Relaxed point defects in WAlB (I41/amd)

Each is one defect in a periodic cell, named by the atoms that it adds and removes. Nearby atoms may have rearranged, and its site needn't be the most stable one. Unless it was free, the lattice is the bulk crystal's, which may come from another functional.

One Al vacancy (Al35B36W36), relaxed in r2SCAN:
107
Lattice="9.4654 0 0 -4.7327 -4.7327 13.9068 0 -18.9309 27.8135" pbc="T T T"
W 1.575 -0.784 1.239
W 7.891 -0.784 1.239
W 4.733 -0.787 1.257
W 0 -2.358 5.719
W 3.139 -2.355 5.685
W 6.326 -2.355 5.685
B 4.733 -3.944 6.443
B 1.576 -3.944 6.472
B 7.889 -3.944 6.472
B 0 -3.944 7.438
B 3.158 -3.944 7.409
B 6.308 -3.944 7.409
W 1.582 -5.518 8.213
W 4.733 -5.519 8.189
W 7.883 -5.518 8.213
Al 0 -3.944 9.741
Al 3.163 -3.944 9.732
Al 6.302 -3.944 9.732
Al -1.583 -5.518 11.138
Al 1.583 -5.518 11.138
Al 4.733 -5.522 11.14
W 0 -7.1 12.674
W 3.154 -7.103 12.667
W 6.311 -7.103 12.667
B 4.733 -8.677 13.447
B -1.584 -5.523 13.439
B 1.584 -5.523 13.439
B 4.733 -5.506 13.442
B 1.575 -8.677 13.456
B 7.891 -8.677 13.456
B -1.582 -7.097 14.411
B 1.582 -7.097 14.411
B 4.733 -7.097 14.395
W 0 -8.677 15.194
W 3.156 -8.677 15.176
W 6.309 -8.677 15.176
Al 1.622 -10.299 16.727
Al 4.733 -10.267 16.679
Al 7.843 -10.299 16.727
Al -1.622 -7.054 16.727
Al 1.622 -7.054 16.727
Al 4.733 -7.087 16.679
Al 3.317 -11.987 18.01
Al 6.148 -11.987 18.01
Al 0 -8.677 18.048
Al 0 -11.848 18.084
Al -3.175 -8.677 18.08
Al 3.175 -8.677 18.08
W -1.593 -10.266 19.592
W 1.593 -10.266 19.592
W 4.733 -10.262 19.626
W 4.733 -13.409 19.746
B 0 -11.835 20.368
B 3.152 -11.829 20.39
B 6.313 -11.829 20.39
B -1.58 -11.832 21.335
B 1.58 -11.832 21.335
B 4.733 -11.818 21.386
W 0 -13.409 22.109
W 3.141 -13.409 22.148
W 6.325 -13.409 22.148
Al 1.57 -14.993 23.648
Al 7.895 -14.993 23.648
Al -1.57 -11.826 23.648
Al 1.57 -11.826 23.648
Al 4.733 -14.994 23.661
Al 4.733 -11.825 23.661
Al 0 -16.564 25.046
Al 3.15 -16.568 25.045
Al 6.315 -16.568 25.045
Al -3.153 -13.409 25.042
Al 0 -13.409 25.042
Al 3.153 -13.409 25.042
W -1.579 -14.983 26.574
W 1.579 -14.983 26.574
W 4.733 -14.986 26.58
B 0 -16.58 27.348
B 3.148 -16.563 27.346
B 6.317 -16.563 27.346
B 3.149 -18.142 28.295
B 6.316 -18.142 28.295
B -3.151 -14.989 28.318
B 0 -14.989 28.301
B 3.151 -14.989 28.318
B 0 -18.142 28.378
W -1.575 -16.57 29.053
W 1.575 -16.57 29.053
W 4.733 -16.566 29.07
Al 3.142 -18.142 30.591
Al 6.324 -18.142 30.591
Al -1.416 -19.564 31.917
Al 1.416 -19.564 31.917
Al 4.733 -19.704 31.991
W -3.139 -18.142 33.521
W 3.139 -18.142 33.521
B -1.58 -19.723 34.297
B 1.58 -19.723 34.297
B 4.733 -19.717 34.275
B -3.152 -19.719 35.242
B 3.152 -19.719 35.242
B 0 -19.733 35.293
W -1.582 -21.301 36.027
W 1.582 -21.301 36.027
W 4.733 -21.3 36.003
W -3.162 -22.875 40.475
W 0 -22.875 40.475
W 3.162 -22.875 40.475
